Relaxed structures: I-42m V3S(110) on Fm-3m TaN(100)

1 cell of V3S(110) on 3 of TaN(100), with [001] along [001]; the film is strained by −0.8% and −2.9% in the plane and +1.8% along its normal. The learned potential PET-MAD placed the film on the substrate, for up to three pairs of terminations. DFT then relaxed up to 6 Å on each side of the interface, with the rest of the substrate held and the rest of the film rigid, and the same atoms of each slab alone.

The strained slab of I-42m V3S(110) alone (8 S and 24 V atoms), relaxed in r2SCAN+rVV10:
32
Lattice="3.1032 3.1032 0 -6.2063 3.1032 0 0 0 25.6" pbc="T T F"
V 0.703 0.716 7.083
V -1.663 1.802 7.245
S 0.323 2.952 7.167
S -3.267 3.438 7.165
V -1.315 4.556 7.243
V 2.381 2.39 8.141
V -0.073 1.656 9.422
V -4.559 3.042 9.426
V -2.056 3.609 9.405
V 0.495 4.164 9.404
V 2.423 2.433 10.66
S 0.271 2.952 11.368
S -3.266 3.383 11.372
V -1.616 1.732 11.843
V -1.384 4.599 11.845
V 0.848 0.859 12.118
V 2.4 2.409 13.491
V -2.954 3.047 13.75
V -0.061 3.28 13.75
S -1.279 1.406 14.193
S -1.714 4.927 14.2
V 0.886 0.897 14.906
V -3.619 2.055 16.154
V -1.062 2.603 16.152
V 1.491 3.245 16.151
V -2.977 4.61 16.156
V 0.841 0.856 17.418
V -2.862 3.029 18.247
V -0.089 3.362 18.246
S -1.204 1.406 18.459
S -1.715 5.016 18.464
V 2.238 2.255 18.559
